Relaxed structures from a DFT study of the reaction H* + H* → H2(g) (recombinative desorption) at neighbouring atoms of two dimers in one row (Si-H and Si-H) on otherwise clean Si(001)-2×1, with one Sn atom in the nearest like top site that isn't bonded to the site

They can include metastable forms and reference structures, such as a clean host or a free molecule. Learned potentials proposed many of the starting structures, and made any amorphous part.

A slab (H34Si111Sn), relaxed in r2SCAN+rVV10 with the first 64 atoms held:
146
Lattice="15.3748 0 0 0 15.3748 0 0 0 22.5" pbc="T T F"
H 1.922 0.789 6
H 5.766 0.789 6
H 9.609 0.789 6
H 13.453 0.789 6
H 1.922 3.055 6
H 5.766 3.055 6
H 9.609 3.055 6
H 13.453 3.055 6
H 1.922 4.633 6
H 5.766 4.633 6
H 9.609 4.633 6
H 13.453 4.633 6
H 1.922 6.899 6
H 5.766 6.899 6
H 9.609 6.899 6
H 13.453 6.899 6
H 1.922 8.476 6
H 5.766 8.476 6
H 9.609 8.476 6
H 13.453 8.476 6
H 1.922 10.742 6
H 5.766 10.742 6
H 9.609 10.742 6
H 13.453 10.742 6
H 1.922 12.32 6
H 5.766 12.32 6
H 9.609 12.32 6
H 13.453 12.32 6
H 1.922 14.586 6
H 5.766 14.586 6
H 9.609 14.586 6
H 13.453 14.586 6
Si 1.922 1.922 6.968
Si 5.766 1.922 6.968
Si 9.609 1.922 6.968
Si 13.453 1.922 6.968
Si 1.922 5.766 6.968
Si 5.766 5.766 6.968
Si 9.609 5.766 6.968
Si 13.453 5.766 6.968
Si 1.922 9.609 6.968
Si 5.766 9.609 6.968
Si 9.609 9.609 6.968
Si 13.453 9.609 6.968
Si 1.922 13.453 6.968
Si 5.766 13.453 6.968
Si 9.609 13.453 6.968
Si 13.453 13.453 6.968
Si 0 1.922 8.327
Si 3.844 1.922 8.327
Si 7.687 1.922 8.327
Si 11.531 1.922 8.327
Si 0 5.766 8.327
Si 3.844 5.766 8.327
Si 7.687 5.766 8.327
Si 11.531 5.766 8.327
Si 0 9.609 8.327
Si 3.844 9.609 8.327
Si 7.687 9.609 8.327
Si 11.531 9.609 8.327
Si 0 13.453 8.327
Si 3.844 13.453 8.327
Si 7.687 13.453 8.327
Si 11.531 13.453 8.327
Si 3.894 -0.001 9.668
Si 7.67 0.001 9.688
Si 11.579 0.001 9.691
Si 15.358 0 9.677
Si 3.869 3.844 9.689
Si 7.63 3.845 9.688
Si 11.546 3.844 9.687
Si 15.316 3.843 9.678
Si 3.907 7.687 9.673
Si 7.686 7.69 9.705
Si 11.582 7.688 9.697
Si 15.365 7.687 9.679
Si 3.859 11.53 9.68
Si 7.626 11.529 9.68
Si 11.552 11.53 9.681
Si 15.314 11.53 9.677
Si 1.948 0.001 10.935
Si 1.895 3.845 10.937
Si 1.958 7.685 10.937
Si 1.892 11.529 10.937
Si 9.586 11.516 10.936
Si 9.628 0.028 10.974
Si 9.584 3.864 10.954
Si 9.648 7.679 11.008
Si 5.773 0.004 11.113
Si 13.483 0.002 11.125
Si 13.431 3.843 11.13
Si 5.783 7.68 11.128
Si 13.49 7.682 11.126
Si 5.735 11.521 11.133
Si 13.43 11.526 11.133
Si 5.745 3.851 11.151
Si 1.919 1.922 12.262
Si 9.594 1.961 12.306
Si 9.58 5.741 12.331
Si 1.927 5.764 12.266
Si 1.925 9.607 12.263
Si 9.597 9.64 12.318
Si 9.606 13.439 12.252
Si 1.916 13.453 12.258
Si 5.752 1.905 12.53
Si 13.463 1.919 12.531
Si 13.466 5.764 12.53
Si 5.75 9.597 12.536
Si 13.475 9.6 12.531
Si 5.724 13.459 12.511
Si 13.47 13.455 12.525
Si 5.781 5.779 12.559
Si 7.744 13.402 13.746
Si 3.733 1.812 13.794
Si 11.449 1.847 13.793
Si 0.106 2.029 13.797
Si 7.747 1.993 13.811
Si 0.109 5.655 13.795
Si 7.785 5.757 13.834
Si 11.461 5.847 13.802
Si 3.746 5.875 13.797
Si 3.735 9.494 13.802
Si 11.48 9.465 13.818
Si 7.766 9.573 13.786
Si 0.114 9.71 13.796
Si 0.107 13.345 13.797
Si 3.723 13.563 13.798
Si 11.442 13.554 13.762
Si 0.99 0.001 14.532
Si 8.691 0.004 14.483
Si 2.858 3.846 14.528
Si 0.992 7.68 14.536
Si 2.85 11.526 14.527
Si 10.637 3.856 14.627
Si 10.734 11.501 14.57
Si 8.439 7.686 15.003
Si 8.386 11.505 14.958
Si 10.904 -0.001 15.211
Si 10.872 7.66 15.216
Si 3.213 0.002 15.261
Si 0.632 3.842 15.254
Si 3.214 7.682 15.261
Si 0.626 11.528 15.254
Sn 8.182 3.857 15.672
H 7.83 7.71 16.367
H 8.027 11.561 16.402

A slab (H34Si111Sn), relaxed in r2SCAN+rVV10 with the first 64 atoms held:
146
Lattice="15.3748 0 0 0 15.3748 0 0 0 22.5" pbc="T T F"
H 1.922 0.789 6
H 5.766 0.789 6
H 9.609 0.789 6
H 13.453 0.789 6
H 1.922 3.055 6
H 5.766 3.055 6
H 9.609 3.055 6
H 13.453 3.055 6
H 1.922 4.633 6
H 5.766 4.633 6
H 9.609 4.633 6
H 13.453 4.633 6
H 1.922 6.899 6
H 5.766 6.899 6
H 9.609 6.899 6
H 13.453 6.899 6
H 1.922 8.476 6
H 5.766 8.476 6
H 9.609 8.476 6
H 13.453 8.476 6
H 1.922 10.742 6
H 5.766 10.742 6
H 9.609 10.742 6
H 13.453 10.742 6
H 1.922 12.32 6
H 5.766 12.32 6
H 9.609 12.32 6
H 13.453 12.32 6
H 1.922 14.586 6
H 5.766 14.586 6
H 9.609 14.586 6
H 13.453 14.586 6
Si 1.922 1.922 6.968
Si 5.766 1.922 6.968
Si 9.609 1.922 6.968
Si 13.453 1.922 6.968
Si 1.922 5.766 6.968
Si 5.766 5.766 6.968
Si 9.609 5.766 6.968
Si 13.453 5.766 6.968
Si 1.922 9.609 6.968
Si 5.766 9.609 6.968
Si 9.609 9.609 6.968
Si 13.453 9.609 6.968
Si 1.922 13.453 6.968
Si 5.766 13.453 6.968
Si 9.609 13.453 6.968
Si 13.453 13.453 6.968
Si 0 1.922 8.327
Si 3.844 1.922 8.327
Si 7.687 1.922 8.327
Si 11.531 1.922 8.327
Si 0 5.766 8.327
Si 3.844 5.766 8.327
Si 7.687 5.766 8.327
Si 11.531 5.766 8.327
Si 0 9.609 8.327
Si 3.844 9.609 8.327
Si 7.687 9.609 8.327
Si 11.531 9.609 8.327
Si 0 13.453 8.327
Si 3.844 13.453 8.327
Si 7.687 13.453 8.327
Si 11.531 13.453 8.327
Si 3.898 -0.001 9.671
Si 7.676 0.005 9.692
Si 11.578 0.002 9.695
Si 15.355 -0.001 9.683
Si 3.869 3.843 9.687
Si 7.63 3.845 9.687
Si 11.545 3.844 9.686
Si 15.32 3.842 9.674
Si 3.903 7.688 9.674
Si 7.672 7.685 9.691
Si 11.574 7.687 9.693
Si 15.359 7.689 9.681
Si 3.862 11.531 9.682
Si 7.636 11.528 9.686
Si 11.555 11.531 9.681
Si 15.316 11.532 9.677
Si 1.95 -0.001 10.936
Si 1.896 3.843 10.935
Si 1.952 7.688 10.937
Si 1.894 11.531 10.938
Si 9.597 11.519 10.948
Si 9.631 0.021 10.987
Si 9.584 3.855 10.956
Si 9.626 7.677 10.982
Si 5.779 0.001 11.118
Si 5.744 3.846 11.149
Si 13.435 3.836 11.122
Si 5.781 7.684 11.127
Si 13.478 7.693 11.127
Si 5.741 11.527 11.133
Si 13.435 11.538 11.132
Si 13.478 15.369 11.136
Si 1.922 1.921 12.262
Si 9.596 1.963 12.321
Si 9.563 5.749 12.309
Si 1.926 5.764 12.261
Si 1.925 9.609 12.263
Si 9.606 9.61 12.291
Si 9.633 13.44 12.27
Si 1.92 13.453 12.264
Si 5.756 1.904 12.536
Si 13.467 1.919 12.532
Si 5.77 5.776 12.549
Si 13.485 5.763 12.511
Si 5.757 9.605 12.535
Si 13.472 9.614 12.531
Si 5.745 13.458 12.523
Si 13.452 13.453 12.55
Si 3.736 1.812 13.796
Si 11.462 1.84 13.811
Si 0.11 2.027 13.796
Si 7.75 1.988 13.825
Si 0.114 5.654 13.795
Si 7.771 5.737 13.824
Si 11.47 5.782 13.756
Si 3.741 5.874 13.794
Si 3.739 9.5 13.797
Si 7.785 9.62 13.774
Si 11.451 9.609 13.776
Si 0.112 9.719 13.798
Si 0.105 13.344 13.799
Si 7.773 13.395 13.756
Si 11.42 13.517 13.794
Si 3.734 13.564 13.799
Si 8.71 0.002 14.494
Si 2.855 3.844 14.527
Si 0.99 7.687 14.53
Si 2.856 11.53 14.53
Si 0.991 15.372 14.533
Si 10.618 3.823 14.65
Si 10.77 7.684 14.927
Si 10.822 11.549 14.92
Si 8.369 7.692 14.971
Si 8.431 11.518 14.998
Si 10.919 15.368 15.206
Si 3.215 0.002 15.261
Si 0.629 3.841 15.256
Si 3.213 7.685 15.254
Si 0.633 11.532 15.258
Sn 8.157 3.857 15.684
H 7.875 7.711 16.379
H 7.89 11.547 16.387

A slab (H32Si111Sn), relaxed in r2SCAN+rVV10 with the first 64 atoms held:
144
Lattice="15.3748 0 0 0 15.3748 0 0 0 22.5" pbc="T T F"
H 1.922 0.789 6
H 5.766 0.789 6
H 9.609 0.789 6
H 13.453 0.789 6
H 1.922 3.055 6
H 5.766 3.055 6
H 9.609 3.055 6
H 13.453 3.055 6
H 1.922 4.633 6
H 5.766 4.633 6
H 9.609 4.633 6
H 13.453 4.633 6
H 1.922 6.899 6
H 5.766 6.899 6
H 9.609 6.899 6
H 13.453 6.899 6
H 1.922 8.476 6
H 5.766 8.476 6
H 9.609 8.476 6
H 13.453 8.476 6
H 1.922 10.742 6
H 5.766 10.742 6
H 9.609 10.742 6
H 13.453 10.742 6
H 1.922 12.32 6
H 5.766 12.32 6
H 9.609 12.32 6
H 13.453 12.32 6
H 1.922 14.586 6
H 5.766 14.586 6
H 9.609 14.586 6
H 13.453 14.586 6
Si 1.922 1.922 6.968
Si 5.766 1.922 6.968
Si 9.609 1.922 6.968
Si 13.453 1.922 6.968
Si 1.922 5.766 6.968
Si 5.766 5.766 6.968
Si 9.609 5.766 6.968
Si 13.453 5.766 6.968
Si 1.922 9.609 6.968
Si 5.766 9.609 6.968
Si 9.609 9.609 6.968
Si 13.453 9.609 6.968
Si 1.922 13.453 6.968
Si 5.766 13.453 6.968
Si 9.609 13.453 6.968
Si 13.453 13.453 6.968
Si 0 1.922 8.327
Si 3.844 1.922 8.327
Si 7.687 1.922 8.327
Si 11.531 1.922 8.327
Si 0 5.766 8.327
Si 3.844 5.766 8.327
Si 7.687 5.766 8.327
Si 11.531 5.766 8.327
Si 0 9.609 8.327
Si 3.844 9.609 8.327
Si 7.687 9.609 8.327
Si 11.531 9.609 8.327
Si 0 13.453 8.327
Si 3.844 13.453 8.327
Si 7.687 13.453 8.327
Si 11.531 13.453 8.327
Si 3.898 -0.001 9.672
Si 7.675 0.006 9.689
Si 11.582 0.004 9.69
Si 15.356 -0.001 9.683
Si 3.87 3.844 9.684
Si 7.631 3.843 9.686
Si 11.552 3.842 9.678
Si 15.323 3.842 9.673
Si 3.9 7.689 9.677
Si 7.672 7.684 9.692
Si 11.567 7.686 9.698
Si 15.354 7.69 9.683
Si 3.864 11.53 9.683
Si 7.639 11.529 9.688
Si 11.55 11.533 9.683
Si 15.315 11.532 9.68
Si 1.95 -0.001 10.938
Si 1.899 3.845 10.936
Si 9.593 3.847 10.94
Si 1.949 7.69 10.935
Si 1.893 11.534 10.938
Si 9.633 0.026 10.974
Si 9.619 7.675 10.993
Si 9.595 11.526 10.954
Si 5.78 0 11.119
Si 5.744 3.842 11.146
Si 13.438 3.835 11.12
Si 5.781 7.683 11.13
Si 13.473 7.693 11.131
Si 5.742 11.528 11.136
Si 13.43 11.54 11.136
Si 13.48 15.37 11.134
Si 1.923 1.923 12.26
Si 9.599 1.964 12.311
Si 9.563 5.732 12.303
Si 1.926 5.767 12.26
Si 1.917 9.61 12.263
Si 9.605 9.614 12.303
Si 1.918 13.454 12.267
Si 9.637 13.456 12.265
Si 5.755 1.903 12.535
Si 13.467 1.919 12.53
Si 5.761 5.771 12.547
Si 13.484 5.757 12.512
Si 5.743 9.605 12.539
Si 13.468 9.615 12.537
Si 5.741 13.459 12.526
Si 13.45 13.457 12.553
Si 3.735 1.808 13.797
Si 11.462 1.827 13.807
Si 0.11 2.024 13.793
Si 7.755 1.985 13.816
Si 0.115 5.654 13.791
Si 7.761 5.68 13.819
Si 11.467 5.757 13.753
Si 3.735 5.873 13.796
Si 3.728 9.498 13.799
Si 7.764 9.628 13.787
Si 11.447 9.607 13.787
Si 0.106 9.72 13.799
Si 0.104 13.343 13.803
Si 7.77 13.418 13.758
Si 3.731 13.563 13.802
Si 11.418 13.55 13.792
Si 8.721 0.011 14.5
Si 2.856 3.841 14.532
Si 0.984 7.688 14.532
Si 2.848 11.531 14.53
Si 0.99 15.37 14.537
Si 10.611 3.803 14.647
Si 8.442 7.665 14.81
Si 10.754 7.669 14.891
Si 8.474 11.535 14.919
Si 10.798 11.567 14.868
Si 10.93 0.002 15.237
Si 3.214 0 15.263
Si 0.63 3.84 15.25
Si 3.205 7.684 15.255
Si 0.626 11.53 15.265
Sn 8.154 3.829 15.701
